Relaxed structures: amorphous Ta42Ti27Zr21Hf10 oxide

A learned potential made each cell by melting and quenching, and DFT then relaxed it at 0 K.

A cell of the glass, with its volume free (Hf3O71Ta14Ti8Zr7), relaxed in r2SCAN+rVV10:
103
Lattice="10.9081 0 0 0 10.9081 0 0 0 10.9081" pbc="T T T"
O 2.316 4.745 0.133
O 6.942 9.505 0.147
O 7.779 4.823 0.189
O 3.448 1.269 0.348
Ti 1.954 6.63 0.384
Zr 5.447 8.19 0.555
O 9.636 10.298 0.696
Ta 7.775 0.107 0.842
O 10.163 4.696 1.04
O 9.379 7 1.028
O 1.298 10.389 1.043
O 6.073 1.041 1.108
Zr 0.055 1.039 1.165
O 3.462 7.521 1.208
O 9.009 1.962 1.485
O 1.14 2.835 1.527
O 0.807 7.844 1.552
O 4.196 9.964 1.575
Ti 8.45 3.726 1.661
Ti 4.528 0.877 1.898
O 6.792 3.286 2.095
Hf 2.404 9.133 2.136
O 1.42 5.74 2.163
O 5.287 5.585 2.337
O 3.963 2.777 2.435
Ta 10.425 6.207 2.599
O 6.013 8.113 2.578
O 7.695 10.308 2.637
Zr 2.127 3.912 2.939
Ti 5.352 3.897 2.94
O 8.843 4.978 3.068
O 0.023 0.712 3.166
O 9.827 8.037 3.203
O 5.222 0.513 3.742
O 0.231 4.305 3.669
Hf 4.622 6.895 3.706
O 2.543 10.458 3.712
O 2.79 7.857 3.916
Ta 6.596 9.486 3.924
O 3.624 4.956 4.18
O 1.997 2.449 4.368
Ta 1.265 0.791 4.522
O 5.831 3.272 4.647
O 4.959 8.81 4.727
O 8.921 2.488 4.797
O 10.407 6.328 4.756
O 7.788 8.358 4.844
Ta 9.729 4.264 5.007
O 7.301 0.066 5.095
Ta 9.804 8.156 5.067
O 0.48 9.211 5.238
O 5.622 6.225 5.337
Ta 5.454 1.393 5.49
Zr 3.036 9.149 5.548
O 8.229 5.09 5.75
O 10.695 0.894 5.817
Ta 8.677 1.029 5.975
Zr 4.549 4.449 5.988
O 4.122 2.429 6.244
O 2.144 10.893 6.168
O 10.701 3.807 6.51
O 9.402 9.96 6.519
O 4.982 10.709 6.531
O 6.896 1.845 6.692
Hf 7.176 6.381 6.77
O 9.104 7.484 6.871
O 3.117 5.04 7.224
O 4.131 8.429 7.209
Ta 0.446 10.305 7.214
O 1.657 8.644 7.337
O 5.817 5.088 7.647
O 6.769 8.142 7.747
O 8.989 1.709 7.752
Ti 5.636 9.635 7.963
O 7.416 10.38 8.044
O 0.737 0.995 8.107
Ti 8.645 8.88 8.079
Zr 10.701 2.756 8.262
Ti 7.218 1.46 8.699
O 3.259 2.635 8.715
O 7.984 5.742 8.676
Ta 2.937 8.438 8.811
O 10.414 9.577 8.783
O 2.699 10.44 8.873
O 5.443 0.605 9.023
O 1.22 4.085 8.97
Ta 3.036 4.596 9.051
O 6.825 3.073 9.289
O 3.05 6.584 9.435
Ta 3.656 1.017 9.462
O 9.832 4.14 9.563
Ta 6.389 4.931 9.599
O 4.681 8.982 9.592
O 9.009 7.823 9.655
O 4.653 4.363 10.05
O 8.182 0.959 10.092
Ta 9.278 5.884 10.247
O 1.647 8.434 10.245
O 0.2 2.119 10.305
O 0.298 6.323 10.265
O 6.015 6.65 10.434
Ti 0.575 3.867 10.854
Zr 10.564 8.663 10.865

A cell of the glass, with its volume free (Hf3O71Ta14Ti8Zr7), relaxed in r2SCAN+rVV10:
103
Lattice="11.0166 0 0 0 11.0166 0 0 0 11.0166" pbc="T T T"
O 6.935 10.047 0.128
Zr 10.47 4.213 0.379
O 0.223 6.025 0.393
O 1.173 3.01 0.593
O 6.455 4.544 0.624
Ta 5.846 8.414 0.598
O 9.997 8.586 0.613
Ti 10.076 10.569 0.621
O 2.682 5.286 0.778
O 8.967 0.855 1.03
O 6.533 1.88 1.051
Zr 4.641 5.414 1.167
O 0.986 10.582 1.234
O 2.097 7.961 1.256
O 4.467 3.345 1.493
O 9.056 3.624 1.738
Hf 7.342 0.065 1.935
O 2.729 1.488 1.981
O 5.075 7.234 2.078
Zr 2.319 3.513 2.267
O 6.501 9.128 2.442
Ta 1.723 9.341 2.447
O 9.1 10.023 2.559
O 0.517 4.445 2.682
O 5.439 0.519 2.792
Zr 5.805 2.66 2.93
O 3.591 9.639 2.875
O 3.629 4.993 3.241
O 7.655 1.65 3.373
Ta 3.67 0.492 3.524
Ta 8.712 3.255 3.492
O 0.368 8.733 3.551
O 1.676 0.053 3.786
O 6.945 4.097 3.812
Ta 5.505 8.137 3.864
O 10.274 2.351 4.226
O 1.702 2.823 4.221
O 4.317 2.373 4.25
Ta 9.701 9.53 4.286
O 3.747 7.496 4.386
O 9.462 4.779 4.499
Ta 0.267 4.225 4.628
O 6.551 6.825 4.559
Ti 0.78 1.19 4.92
O 1.497 5.618 5.002
Ta 3.381 5.786 4.979
O 8 10.289 4.989
O 10.583 10.858 5.228
O 3.903 0.16 5.293
O 9.357 7.98 5.258
O 5.57 9.295 5.355
O 4.844 4.892 5.827
Zr 6.912 5.255 6.027
O 1.873 1.176 6.387
Zr 4.031 1.937 6.392
O 7.434 3.397 6.402
Ta 6.864 10.183 6.446
O 0.183 3.576 6.497
O 6.237 0.968 6.635
O 3.168 6.491 6.901
O 2.841 3.574 6.975
O 8.573 5.854 7.027
Ti 9.377 7.387 7.021
O 0.192 7.024 7.151
O 7.545 8.458 7.258
O 2.103 9.201 7.48
O 5.139 3.015 7.744
Ti 7.06 2.36 7.828
O 8.303 10.69 7.819
O 0.078 0.01 7.851
O 3.858 0.464 7.887
O 6.091 5.661 8.008
Ta 1.848 7.426 8.002
Ti 1.881 10.996 7.971
Zr 4.125 4.842 8.07
Ta 1.085 3.565 8.178
O 8.851 2.087 8.307
O 5.908 9.793 8.557
Ti 9.741 0.644 8.827
O 1.938 5.147 8.765
O 9.311 8.002 8.856
O 1.761 1.974 8.985
Ta 7.759 9.256 9.154
O 6.091 1.22 9.45
O 7.03 3.524 9.45
O 10.719 3.759 9.449
O 3.101 7.207 9.523
Ta 4.592 10.93 9.546
O 0.705 7.617 9.648
O 2.52 10.635 9.753
Hf 6.971 5.561 9.935
O 4.499 4.306 10.029
O 9.128 10.299 10.001
O 10.929 0.803 10.412
O 7.342 7.76 10.389
O 8.921 5.649 10.516
Ti 10.042 7.257 10.494
O 4.009 1.477 10.636
Ta 5.623 2.769 10.65
O 5.335 6.701 10.73
Ti 1.971 6.747 10.895
O 4.473 9.433 10.92
Hf 1.871 1.177 11.013

A cell of the glass, with its volume free (Hf3O71Ta14Ti8Zr7), relaxed in r2SCAN+rVV10:
103
Lattice="10.8515 0 0 0 10.8515 0 0 0 10.8515" pbc="T T T"
Ta 3.468 2.131 0.247
O 1.276 9.196 0.339
Ta 1.366 4.707 0.388
O 2.632 6.416 0.399
Ta 9.305 6.766 0.46
O 9.629 8.773 0.5
Zr 7.547 9.245 0.472
O 10.218 0.367 0.598
O 8.769 2.608 0.888
O 8.929 4.971 0.9
O 7.46 0.345 0.972
O 3.727 0.443 1.196
O 4.916 6.024 1.211
O 7.428 7.166 1.202
O 1.977 2.958 1.287
O 4.593 2.671 1.765
O 6.925 4.006 2.017
Ta 0.196 9.049 1.98
O 0.723 5.002 2.164
O 4.666 8.353 2.239
O 9.967 7.271 2.272
Zr 3.348 6.897 2.573
Ti 6.22 7.534 2.604
O 7.195 9.175 2.597
Ti 5.162 4.311 2.719
Hf 8.826 3.426 2.779
O 3.262 4.801 2.805
O 1.432 7.794 2.788
O 1.006 10.627 2.819
Ta 4.159 0.825 3.015
O 10.745 2.543 3.012
O 9.573 9.942 2.986
Hf 1.768 3.433 3.355
O 5.889 0.865 3.592
O 5.283 6.146 3.61
Ta 10.487 0.757 3.808
O 8.515 1.779 3.901
O 3.08 2.049 3.896
O 9.279 4.957 3.907
Zr 10.796 6.165 3.859
O 3.546 10.229 4.11
O 5.443 3.634 4.329
Hf 8.204 9.22 4.375
O 3.411 7.619 4.599
O 6.685 7.818 4.566
O 1.321 4.615 4.837
O 9.58 7.797 4.875
O 0.797 1.185 5.213
Zr 6.923 1.432 5.275
O 9.617 10.724 5.326
Ti 5.267 6.981 5.477
O 0.824 6.772 5.606
Ta 3.057 9.246 5.611
O 7.113 10.276 5.7
O 4.021 5.541 5.9
O 7.266 3.361 6.03
O 1.179 9.258 5.997
O 5.099 1.86 6.259
Ta 5.272 4.045 6.308
O 6.316 5.859 6.543
Zr 2.09 5.499 6.72
Ta 10.313 7.71 6.713
O 4.468 8.308 6.691
O 3.315 10.741 6.8
Zr 0.22 0.038 6.877
O 3.39 3.508 6.928
O 9.016 6.475 7.212
O 7.754 1.223 7.301
O 9.518 9.347 7.307
Ta 3.562 1.671 7.496
O 1.602 1.658 7.664
O 9.511 3.222 7.706
O 1.027 4.286 7.736
Ti 7.558 10.243 7.733
Ti 7.693 3.058 7.84
O 6.987 8.289 7.753
O 0.821 7.055 7.934
O 5.861 3.702 8.038
O 5.765 10.428 8.167
Ti 7.498 6.539 8.255
Ti 0.228 2.914 8.479
O 0.934 9.607 8.643
Ta 5.191 8.705 8.721
O 10.366 0.949 8.828
O 3.014 6.127 8.775
O 7.863 4.815 9.188
O 5.583 6.658 9.162
O 3.403 8.778 9.229
O 4.153 1.786 9.287
O 8.142 10.346 9.521
Zr 1.774 7.683 9.567
O 7.512 2.317 9.694
O 8.374 7.325 9.723
Ta 0.631 10.798 10.11
O 0.24 3.636 10.2
O 1.931 1.193 10.326
Ta 4.364 5.61 10.259
O 3.081 4.058 10.358
O 5.611 4.161 10.533
O 5.81 8.975 10.455
O 0.23 6.326 10.591
Ti 8.586 1.029 10.695
Ta 7.477 3.888 10.842
